Relaxed structures: Fr2CuF6

In Fr2CuF6, one Cu atom in 4 was replaced by Zn or Ag. All runs used one cell of 36 atoms, in which the atoms and the lattice relaxed.

Fr2CuF6 (Fm-3m), spin-polarized, relaxed in r2SCAN:
{"group": "Fm-3m", "cell": {"a": 9.123}, "sites": [["Cu", "4a", 0, 0, 0], ["F", "24e", 0, 0, 0.2002], ["Fr", "8c", 0.25, 0.25, 0.25]]}

Fr2CuF6 (Fm-3m), spin-polarized, relaxed in PBEsol:
{"group": "Fm-3m", "cell": {"a": 9.054}, "sites": [["Cu", "4a", 0, 0, 0], ["F", "24e", 0, 0, 0.2024], ["Fr", "8c", 0.25, 0.25, 0.25]]}

Fr2CuF6 (Fm-3m), spin-polarized, relaxed in r2SCAN+rVV10:
{"group": "Fm-3m", "cell": {"a": 8.996}, "sites": [["Cu", "4a", 0, 0, 0], ["F", "24e", 0, 0, 0.2027], ["Fr", "8c", 0.25, 0.25, 0.25]]}

Zn substituting for Cu in Fr2CuF6 (Fm-3m), 1 in 4, spin-polarized, relaxed in r2SCAN:
{"group": "Pm-3m", "cell": {"a": 9.139}, "sites": [["Cu", "3c", 0, 0.5, 0.5], ["F", "6e", 0, 0, 0.206], ["F", "6f", 0.1927, 0.5, 0.5], ["F", "12h", 0, 0.297, 0.5], ["Fr", "8g", 0.2469, 0.2469, 0.2469], ["Zn", "1a", 0, 0, 0]]}

Zn substituting for Cu in Fr2CuF6 (Fm-3m), 1 in 4, spin-polarized, relaxed in PBEsol:
{"group": "Pm-3m", "cell": {"a": 9.07}, "sites": [["Cu", "3c", 0, 0.5, 0.5], ["F", "6e", 0, 0, 0.2096], ["F", "6f", 0.2019, 0.5, 0.5], ["F", "12h", 0, 0.2989, 0.5], ["Fr", "8g", 0.2483, 0.2483, 0.2483], ["Zn", "1a", 0, 0, 0]]}

Zn substituting for Cu in Fr2CuF6 (Fm-3m), 1 in 4, spin-polarized, relaxed in r2SCAN+rVV10:
{"group": "Pm-3m", "cell": {"a": 9.009}, "sites": [["Cu", "3c", 0, 0.5, 0.5], ["F", "6e", 0, 0, 0.209], ["F", "6f", 0.1952, 0.5, 0.5], ["F", "12h", 0, 0.2945, 0.5], ["Fr", "8g", 0.247, 0.247, 0.247], ["Zn", "1a", 0, 0, 0]]}

Ag substituting for Cu in Fr2CuF6 (Fm-3m), 1 in 4, spin-polarized, relaxed in r2SCAN:
{"group": "Pm-3m", "cell": {"a": 9.157}, "sites": [["Ag", "1a", 0, 0, 0], ["Cu", "3c", 0, 0.5, 0.5], ["F", "6e", 0, 0, 0.2111], ["F", "6f", 0.2086, 0.5, 0.5], ["F", "12h", 0, 0.3031, 0.5], ["Fr", "8g", 0.2599, 0.2599, 0.2599]]}

Ag substituting for Cu in Fr2CuF6 (Fm-3m), 1 in 4, spin-polarized, relaxed in PBEsol:
{"group": "Pm-3m", "cell": {"a": 9.119}, "sites": [["Ag", "1a", 0, 0, 0], ["Cu", "3c", 0, 0.5, 0.5], ["F", "6e", 0, 0, 0.2125], ["F", "6f", 0.2082, 0.5, 0.5], ["F", "12h", 0, 0.3005, 0.5], ["Fr", "8g", 0.2591, 0.2591, 0.2591]]}

Ag substituting for Cu in Fr2CuF6 (Fm-3m), 1 in 4, spin-polarized, relaxed in r2SCAN+rVV10:
{"group": "Pm-3m", "cell": {"a": 9.037}, "sites": [["Ag", "1a", 0, 0, 0], ["Cu", "3c", 0, 0.5, 0.5], ["F", "6e", 0, 0, 0.214], ["F", "6f", 0.2107, 0.5, 0.5], ["F", "12h", 0, 0.3006, 0.5], ["Fr", "8g", 0.2587, 0.2587, 0.2587]]}
